Relaxed crystal structures

Cs3Bi2Cl6F3 (P-3m1), relaxed in r2SCAN+rVV10:
{"group": "P-3m1", "cell": {"a": 7.238, "c": 8.698}, "sites": [["Cs", "1a", 0, 0, 0], ["Cs", "2d", "1/3", "2/3", 0.3465], ["Bi", "2d", "1/3", "2/3", 0.8642], ["Cl", "6i", 0.1678, 0.8322, 0.6836], ["F", "3e", 0.5, 0, 0]]}

Cs2FeCl4 (Pnma), relaxed in r2SCAN+rVV10:
{"group": "Pnma", "cell": {"a": 9.701, "b": 7.404, "c": 12.536}, "sites": [["Cs", "4c", 0.1302, 0.25, 0.102], ["Cs", "4c", 0.9914, 0.25, 0.6688], ["Fe", "4c", 0.2295, 0.25, 0.4216], ["Cl", "4c", 0.997, 0.25, 0.389], ["Cl", "4c", 0.3316, 0.25, 0.5867], ["Cl", "8d", 0.3135, -0.0093, 0.3488]]}

CsFePO4 (Pnma), relaxed in r2SCAN+rVV10:
{"group": "Pnma", "cell": {"a": 8.719, "b": 5.421, "c": 9.968}, "sites": [["Cs", "4c", 0.4904, 0.25, 0.7917], ["Fe", "4c", 0.3274, 0.25, 0.426], ["P", "4c", 0.2237, 0.25, 0.0874], ["O", "4c", 0.2836, 0.25, 0.2314], ["O", "4c", 0.0482, 0.25, 0.0867], ["O", "8d", 0.2852, 0.0201, 0.0135]]}

CsCoTiO4 (Pmmn), relaxed in r2SCAN+rVV10:
{"group": "Pmmn", "origin": 2, "cell": {"a": 13.927, "b": 5.848, "c": 4.915}, "sites": [["Cs", "2a", 0.25, 0.25, 0.5641], ["Cs", "2b", 0.25, 0.75, 0.1378], ["Ti", "4c", 0, 0, 0], ["Co", "4f", -0.0008, 0.25, 0.4996], ["O", "8g", 0.0719, 0.0005, 0.3413], ["O", "4f", 0.0725, 0.25, 0.8359], ["O", "4f", 0.9256, 0.25, 0.169]]}

CsRhTiO4 (Pmmn), relaxed in r2SCAN+rVV10:
{"group": "Pmmn", "origin": 2, "cell": {"a": 13.979, "b": 6.052, "c": 5.079}, "sites": [["Cs", "2a", 0.25, 0.25, 0.563], ["Cs", "2b", 0.25, 0.75, 0.1467], ["Ti", "4c", 0, 0, 0], ["Rh", "4f", -0.0009, 0.25, 0.4999], ["O", "8g", 0.0758, 0.0011, 0.3261], ["O", "4f", 0.0739, 0.25, 0.8521], ["O", "4f", 0.9244, 0.25, 0.1523]]}

CsRhSnO4 (Pmmn), relaxed in r2SCAN+rVV10:
{"group": "Pmmn", "origin": 2, "cell": {"a": 13.839, "b": 6.301, "c": 5.365}, "sites": [["Cs", "2a", 0.25, 0.25, 0.5427], ["Cs", "2b", 0.25, 0.75, 0.1662], ["Sn", "4c", 0, 0, 0], ["Rh", "4f", -0.0013, 0.25, 0.4998], ["O", "8g", 0.073, 0.0021, 0.3368], ["O", "4f", 0.075, 0.25, 0.8332], ["O", "4f", 0.9225, 0.25, 0.1687]]}

CsPtAlO4 (Pmmn), relaxed in r2SCAN+rVV10:
{"group": "Pmmn", "origin": 2, "cell": {"a": 13.848, "b": 5.918, "c": 5.161}, "sites": [["Cs", "2a", 0.25, 0.25, 0.5776], ["Cs", "2b", 0.25, 0.75, 0.1224], ["Al", "4c", 0, 0, 0], ["Pt", "4f", -0.001, 0.25, 0.5003], ["O", "8g", 0.0725, 0.0018, 0.3186], ["O", "4f", 0.0687, 0.25, 0.8486], ["O", "4f", 0.9288, 0.25, 0.1562]]}

Cs3Mo5S10Br3 (Pmn21), relaxed in r2SCAN+rVV10:
{"group": "Pmn2_1", "cell": {"a": 15.769, "b": 13.359, "c": 5.459}, "sites": [["Mo", "2a", 0, 0.0006, 0], ["Mo", "4b", 0.1999, 0.0009, 0.0016], ["Mo", "4b", 0.4, 0.0002, 0.0007], ["S", "2a", 0, 0.117, 0.3335], ["S", "4b", 0.2003, 0.117, 0.3362], ["S", "4b", 0.4001, 0.1166, 0.3345], ["S", "2a", 0, 0.8833, 0.3323], ["S", "4b", 0.2, 0.883, 0.3347], ["S", "4b", 0.4, 0.8825, 0.3332], ["Cs", "2a", 0, 0.3704, 0.5908], ["Cs", "4b", 0.3324, 0.3685, 0.5755], ["Br", "2a", 0, 0.6338, 0.5878], ["Br", "4b", 0.3336, 0.6316, 0.5793]]}

Cs3Mo5S10Cl3 (P21), relaxed in r2SCAN+rVV10:
{"group": "P2_1", "cell": {"a": 15.791, "b": 5.474, "c": 13.088, "beta": 91}, "sites": [["Mo", "2a", 0.0501, 0, 0], ["Mo", "2a", 0.25, 0.0014, 0.0003], ["Mo", "2a", 0.45, 0.004, -0.0006], ["Mo", "2a", 0.65, 0.0025, -0.0004], ["Mo", "2a", 0.8499, 0.0011, 0], ["S", "2a", 0.0517, 0.3331, 0.1191], ["S", "2a", 0.2517, 0.3344, 0.1195], ["S", "2a", 0.4518, 0.3372, 0.1193], ["S", "2a", 0.6517, 0.3358, 0.1191], ["S", "2a", 0.8514, 0.3343, 0.1193], ["S", "2a", 0.0484, 0.3334, 0.8809], ["S", "2a", 0.2483, 0.3342, 0.8811], ["S", "2a", 0.4484, 0.3381, 0.8807], ["S", "2a", 0.648, 0.3359, 0.8808], ["S", "2a", 0.8481, 0.3343, 0.8805], ["Cs", "2a", 0.0645, 0.6461, 0.3726], ["Cs", "2a", 0.4212, 0.0773, 0.3724], ["Cs", "2a", 0.7162, 0.0851, 0.3756], ["Cl", "2a", 0.9338, 0.1464, 0.3696], ["Cl", "2a", 0.2828, 0.5852, 0.3703], ["Cl", "2a", 0.5781, 0.5774, 0.3703]]}

Cs3Mo5S10Cl3 (P21), relaxed in r2SCAN:
{"group": "P2_1", "cell": {"a": 15.866, "b": 5.497, "c": 13.571, "beta": 91.48}, "sites": [["Mo", "2a", 0.0501, 0, 0], ["Mo", "2a", 0.25, 0.0009, 0.0001], ["Mo", "2a", 0.45, 0.0021, -0.0005], ["Mo", "2a", 0.65, 0.0013, -0.0003], ["Mo", "2a", 0.85, 0.0007, 0.0001], ["S", "2a", 0.0526, 0.3334, 0.1146], ["S", "2a", 0.2525, 0.334, 0.1149], ["S", "2a", 0.4525, 0.335, 0.1148], ["S", "2a", 0.6526, 0.3345, 0.1146], ["S", "2a", 0.8524, 0.3339, 0.1148], ["S", "2a", 0.0475, 0.3334, 0.8853], ["S", "2a", 0.2475, 0.334, 0.8854], ["S", "2a", 0.4475, 0.336, 0.8853], ["S", "2a", 0.6473, 0.3349, 0.8854], ["S", "2a", 0.8474, 0.3338, 0.8851], ["Cs", "2a", 0.0626, 0.6316, 0.3743], ["Cs", "2a", 0.418, 0.0873, 0.3746], ["Cs", "2a", 0.716, 0.0896, 0.3775], ["Cl", "2a", 0.933, 0.1315, 0.3747], ["Cl", "2a", 0.2808, 0.5918, 0.3752], ["Cl", "2a", 0.5784, 0.5859, 0.374]]}

Cs10Pt5C18Cl30 (P-3m1), no spin, relaxed in r2SCAN+rVV10:
{"group": "P-3m1", "cell": {"a": 7.328, "c": 32.515}, "sites": [["C", "6i", 0.1113, 0.8887, -0.0001], ["C", "6i", 0.4444, 0.5556, -0.0003], ["C", "6i", 0.7775, 0.2225, 0.0004], ["Pt", "1b", 0, 0, 0.5], ["Pt", "2d", "1/3", "2/3", 0.6778], ["Pt", "2d", "2/3", "1/3", 0.8557], ["Cs", "2d", "1/3", "2/3", 0.5431], ["Cs", "2c", 0, 0, 0.6344], ["Cs", "2d", "2/3", "1/3", 0.7206], ["Cs", "2d", "1/3", "2/3", 0.812], ["Cs", "2c", 0, 0, 0.8956], ["Cl", "6i", 0.8492, 0.1508, 0.5414], ["Cl", "6i", 0.484, 0.516, 0.6363], ["Cl", "6i", 0.1825, 0.8175, 0.7192], ["Cl", "6i", 0.8172, 0.1828, 0.814], ["Cl", "6i", 0.5157, 0.4843, 0.8969]]}

Cs3Mo5S10F3 (P-1), relaxed in r2SCAN+rVV10:
{"group": "P-1", "cell": {"a": 5.531, "b": 8.417, "c": 20.251, "alpha": 84.36, "beta": 91.99, "gamma": 109.18}, "sites": [["Mo", "2i", 0.3346, -0.0363, 0.1542], ["Mo", "2i", 0.535, 0.364, 0.1541], ["Mo", "2i", 0.735, 0.7638, 0.1543], ["Mo", "2i", 0.9344, 0.164, 0.1541], ["Mo", "2i", 0.1348, 0.564, 0.1539], ["S", "2i", 0.6668, -0.0183, 0.0773], ["S", "2i", 0.8669, 0.3818, 0.077], ["S", "2i", 0.0671, 0.7823, 0.0771], ["S", "2i", 0.267, 0.1819, 0.0772], ["S", "2i", 0.4676, 0.5821, 0.0769], ["S", "2i", 0.6685, -0.0544, 0.2315], ["S", "2i", 0.8689, 0.3459, 0.2311], ["S", "2i", 0.0688, 0.7458, 0.2314], ["S", "2i", 0.2677, 0.146, 0.2311], ["S", "2i", 0.4693, 0.546, 0.2303], ["Cs", "2i", 0.233, 0.5053, 0.3884], ["Cs", "2i", 0.5632, 0.1498, 0.4018], ["Cs", "2i", 0.8936, 0.8096, 0.4307], ["F", "2i", 0.7353, 0.5105, 0.3553], ["F", "2i", 0.0743, 0.1645, 0.4282], ["F", "2i", 0.3863, 0.787, 0.4623]]}

Cs3Mo5S10F3 (C2), relaxed in r2SCAN+rVV10:
{"group": "C2", "cell": {"a": 15.976, "b": 5.529, "c": 9.953, "beta": 84.16}, "sites": [["Mo", "2a", 0, 0, 0], ["Mo", "4c", 0.2001, 0.0001, -0.001], ["Mo", "4c", 0.4, 0.0003, -0.0003], ["S", "4c", 0.9899, 0.3329, 0.1565], ["S", "4c", 0.19, 0.3331, 0.1552], ["S", "4c", 0.3902, 0.3327, 0.1572], ["S", "4c", 0.5902, 0.3342, 0.1563], ["S", "4c", 0.7901, 0.3346, 0.1569], ["Cs", "2b", 0, 0.6058, 0.5], ["Cs", "4c", 0.1712, 0.1047, 0.4842], ["F", "2b", 0, 0.1052, 0.5], ["F", "4c", 0.1739, 0.6097, 0.405]]}

CsCoSnO4 (Pmmn), relaxed in r2SCAN+rVV10:
{"group": "Pmmn", "origin": 2, "cell": {"a": 13.913, "b": 6.073, "c": 5.158}, "sites": [["Cs", "2a", 0.25, 0.25, 0.5438], ["Cs", "2b", 0.25, 0.75, 0.1507], ["Sn", "4c", 0, 0, 0], ["Co", "4f", 0.999, 0.25, 0.4997], ["O", "8g", 0.0711, 0.001, 0.3507], ["O", "4f", 0.0741, 0.25, 0.8191], ["O", "4f", 0.9237, 0.25, 0.1845]]}

Cs3W5S10F3 (P-1), relaxed in r2SCAN+rVV10:
{"group": "P-1", "cell": {"a": 5.524, "b": 8.406, "c": 20.358, "alpha": 84.33, "beta": 92, "gamma": 109.19}, "sites": [["W", "2i", 0.3344, -0.0368, 0.1541], ["W", "2i", 0.5348, 0.3635, 0.1541], ["W", "2i", 0.7348, 0.7632, 0.1542], ["W", "2i", 0.9343, 0.1635, 0.154], ["W", "2i", 0.1347, 0.5635, 0.1538], ["S", "2i", 0.6667, -0.0186, 0.0772], ["S", "2i", 0.8668, 0.3815, 0.077], ["S", "2i", 0.0669, 0.7819, 0.0771], ["S", "2i", 0.2668, 0.1816, 0.0772], ["S", "2i", 0.4673, 0.5818, 0.0769], ["S", "2i", 0.6683, -0.0551, 0.2313], ["S", "2i", 0.8687, 0.3452, 0.231], ["S", "2i", 0.0685, 0.745, 0.2312], ["S", "2i", 0.2677, 0.1452, 0.231], ["S", "2i", 0.469, 0.5452, 0.2303], ["Cs", "2i", 0.2327, 0.5049, 0.3882], ["Cs", "2i", 0.562, 0.1479, 0.4013], ["Cs", "2i", 0.892, 0.8063, 0.433], ["F", "2i", 0.7347, 0.5098, 0.3563], ["F", "2i", 0.0729, 0.1623, 0.4267], ["F", "2i", 0.385, 0.7842, 0.4639]]}

Cs3W5S10F3 (C2), relaxed in r2SCAN+rVV10:
{"group": "C2", "cell": {"a": 15.823, "b": 5.533, "c": 30.526, "beta": 90.13}, "sites": [["W", "2a", 0, 0, 0], ["W", "4c", 0.2, 0, 0], ["W", "4c", 0.4, 0, 0], ["W", "4c", 0.0008, 0.3341, 0.2045], ["W", "4c", 0.201, 0.334, 0.2044], ["W", "4c", 0.4009, 0.3338, 0.2045], ["W", "4c", 0.6009, 0.3344, 0.2045], ["W", "4c", 0.8009, 0.334, 0.2044], ["S", "4c", 0.0002, 0.3328, 0.0511], ["S", "4c", 0.2002, 0.3328, 0.0511], ["S", "4c", 0.4002, 0.3328, 0.0511], ["S", "4c", 0.6002, 0.3328, 0.0511], ["S", "4c", 0.8002, 0.3328, 0.0511], ["S", "4c", 0.0006, 0.0014, 0.1535], ["S", "4c", 0.2006, 0.0013, 0.1533], ["S", "4c", 0.4008, 0.0013, 0.1534], ["S", "4c", 0.6006, 0.0013, 0.1534], ["S", "4c", 0.8008, 0.001, 0.1533], ["S", "4c", 0.0011, 0.0011, 0.2558], ["S", "4c", 0.2011, 0.0014, 0.2555], ["S", "4c", 0.4011, 0.0011, 0.2558], ["S", "4c", 0.6013, 0.002, 0.2556], ["S", "4c", 0.8012, 0.0005, 0.2551], ["Cs", "2b", 0, 0.238, 0.5], ["Cs", "4c", 0.1756, 0.7364, 0.4765], ["Cs", "4c", 0.9406, 0.7403, 0.4012], ["Cs", "4c", 0.1157, 0.2374, 0.37], ["Cs", "4c", 0.2892, 0.7431, 0.3592], ["F", "2b", 0, 0.7381, 0.5], ["F", "4c", 0.1865, 0.2363, 0.4575], ["F", "4c", 0.9379, 0.2403, 0.4109], ["F", "4c", 0.1179, 0.7372, 0.3863], ["F", "4c", 0.295, 0.2398, 0.3406]]}

Cs3W5S10F3 (P1), relaxed in r2SCAN+rVV10:
{"group": "P1", "cell": {"a": 5.448, "b": 8.397, "c": 21.67, "alpha": 88.32, "beta": 88.74, "gamma": 109.25}, "sites": [["W", "1a", 0.3333, 0, 0.1455], ["W", "1a", 0.5326, 0.4002, 0.1454], ["W", "1a", 0.7322, 0.7997, 0.1456], ["W", "1a", 0.9329, 0.1992, 0.1452], ["W", "1a", 0.1333, 0.5997, 0.1457], ["W", "1a", 0.7061, 0.0306, 0.856], ["W", "1a", 0.9064, 0.4309, 0.8562], ["W", "1a", 0.1072, 0.831, 0.8562], ["W", "1a", 0.3071, 0.2305, 0.856], ["W", "1a", 0.5063, 0.63, 0.8564], ["S", "1a", 0.6765, 0.0069, 0.073], ["S", "1a", 0.8771, 0.4075, 0.0731], ["S", "1a", 0.0766, 0.807, 0.0733], ["S", "1a", 0.2772, 0.2073, 0.0729], ["S", "1a", 0.4765, 0.6075, 0.0731], ["S", "1a", 0.656, -0.0081, 0.218], ["S", "1a", 0.8552, 0.3907, 0.2175], ["S", "1a", 0.0563, 0.7924, 0.2179], ["S", "1a", 0.2574, 0.1927, 0.2175], ["S", "1a", 0.4569, 0.5917, 0.2182], ["S", "1a", 0.3631, 0.0235, 0.9285], ["S", "1a", 0.5624, 0.4226, 0.9287], ["S", "1a", 0.7628, 0.8234, 0.9286], ["S", "1a", 0.9628, 0.223, 0.9283], ["S", "1a", 0.1624, 0.6232, 0.9287], ["S", "1a", 0.3831, 0.0385, 0.7834], ["S", "1a", 0.5828, 0.4386, 0.7837], ["S", "1a", 0.7822, 0.8372, 0.7842], ["S", "1a", 0.9834, 0.2389, 0.7837], ["S", "1a", 0.1842, 0.6392, 0.7841], ["Cs", "1a", 0.0117, 0.0356, 0.3706], ["Cs", "1a", 1.0295, 0.5441, 0.3694], ["Cs", "1a", 0.4323, 0.3462, 0.4988], ["Cs", "1a", 0.4297, 0.8455, 0.5029], ["Cs", "1a", -0.0099, 0.0172, 0.6319], ["Cs", "1a", 0.9765, 0.5075, 0.6316], ["F", "1a", 0.3948, 0.3714, 0.3678], ["F", "1a", 0.4022, 0.8759, 0.3713], ["F", "1a", 0.0238, 0.0081, 0.5014], ["F", "1a", 1.025, 0.508, 0.5004], ["F", "1a", 0.3674, 0.3485, 0.6305], ["F", "1a", 0.3549, 0.844, 0.634]]}
